Relaxed structures: Ti2CO2

Films of Ti2CO2 with (100) faces were cut to different thicknesses. Each has the bulk's composition, and bare surfaces. Indices refer to the conventional cell of the ordered crystal (I-4m2). The in-plane lattice was held at the bulk's, and all atoms relaxed.

Ti2CO2 (I-4m2), relaxed in PBEsol (GPAW):
{"group": "I-4m2", "cell": {"a": 3.267, "c": 11.741}, "sites": [["C", "2b", 0, 0, 0.5], ["O", "4e", 0, 0, 0.1747], ["Ti", "4f", 0, 0.5, 0.1035]]}

The (100) surface of Ti2CO2 (I-4m2), 4.9 Å film, relaxed in PBEsol (GPAW):
15
Lattice="3.267 0 0 0 11.7368 0 0 0 16.2634" pbc="T T F"
O 1.634 3.736 5.86
Ti 0 4.898 6.184
O 1.634 6.203 6.227
C 1.634 0.733 6.519
Ti 0 1.811 6.503
O 0 2.585 8.132
C 0 5.145 8.132
Ti 1.634 6.323 8.132
O 0 10.351 8.132
Ti 1.634 11.256 8.132
C 1.634 0.733 9.745
Ti 0 1.811 9.761
O 1.634 6.203 10.036
Ti 0 4.898 10.079
O 1.634 3.736 10.404

The (100) surface of Ti2CO2 (I-4m2), 6.5 Å film, relaxed in PBEsol (GPAW):
20
Lattice="3.267 0 0 0 11.7368 0 0 0 17.8952" pbc="T T F"
O 1.634 5.619 6.094
Ti 0 4.627 6.696
O 0 10.7 6.736
O 1.634 3.175 7.048
Ti 1.634 10.562 7.583
Ti 1.634 6.675 7.737
Ti 0 2.28 7.985
O 1.634 8.681 8.103
C 0 5.555 8.402
C 1.634 0.811 8.6
C 0 6.679 9.295
C 1.634 11.424 9.493
O 0 2.813 9.792
Ti 1.634 8.148 9.91
Ti 0 0.806 10.158
Ti 0 4.693 10.312
O 0 9.043 10.847
O 1.634 4.832 11.159
Ti 1.634 10.495 11.199
O 0 11.487 11.801

The (100) surface of Ti2CO2 (I-4m2), 8.2 Å film, relaxed in PBEsol (GPAW):
25
Lattice="3.267 0 0 0 11.7368 0 0 0 19.5269" pbc="T T F"
O 1.634 3.908 6.112
O 1.634 6.415 6.266
Ti 0 5.091 6.355
Ti 0 1.775 6.642
C 1.634 0.671 6.677
O 0 9.921 7.742
Ti 1.634 10.817 7.868
C 0 5.592 8.228
Ti 1.634 6.743 8.155
O 0 2.378 8.338
Ti 0 1.17 9.763
O 1.634 3.562 9.763
Ti 0 4.229 9.763
O 1.634 7.66 9.763
C 1.634 11.729 9.763
O 0 2.378 11.189
C 0 5.592 11.299
Ti 1.634 6.743 11.372
Ti 1.634 10.817 11.658
O 0 9.921 11.785
C 1.634 0.671 12.85
Ti 0 1.775 12.885
Ti 0 5.091 13.172
O 1.634 6.415 13.261
O 1.634 3.908 13.415

The (100) surface of Ti2CO2 (I-4m2), 9.8 Å film, relaxed in PBEsol (GPAW):
30
Lattice="3.267 0 0 0 11.7368 0 0 0 21.1586" pbc="T T F"
O 1.634 3.752 6.12
O 1.634 6.272 6.145
Ti 0 4.978 6.238
C 1.634 0.946 6.846
Ti 0 2.027 6.923
O 0 10.16 7.621
Ti 1.634 11.005 7.831
Ti 1.634 6.503 8.022
C 0 5.334 8.135
O 0 2.519 8.71
O 1.634 7.672 9.378
C 1.634 0.036 9.828
Ti 0 1.204 10.027
Ti 0 4.348 10.013
O 1.634 3.666 10.455
O 0 9.535 10.704
Ti 1.634 7.073 11.131
Ti 1.634 10.216 11.145
C 0 5.904 11.331
O 0 1.803 11.78
O 1.634 8.388 12.448
C 1.634 11.202 13.024
Ti 0 0.634 13.137
Ti 0 5.136 13.327
O 1.634 4.291 13.537
Ti 1.634 7.895 14.235
C 0 6.814 14.312
Ti 1.634 10.847 14.921
O 0 0.403 15.014
O 0 9.621 15.038
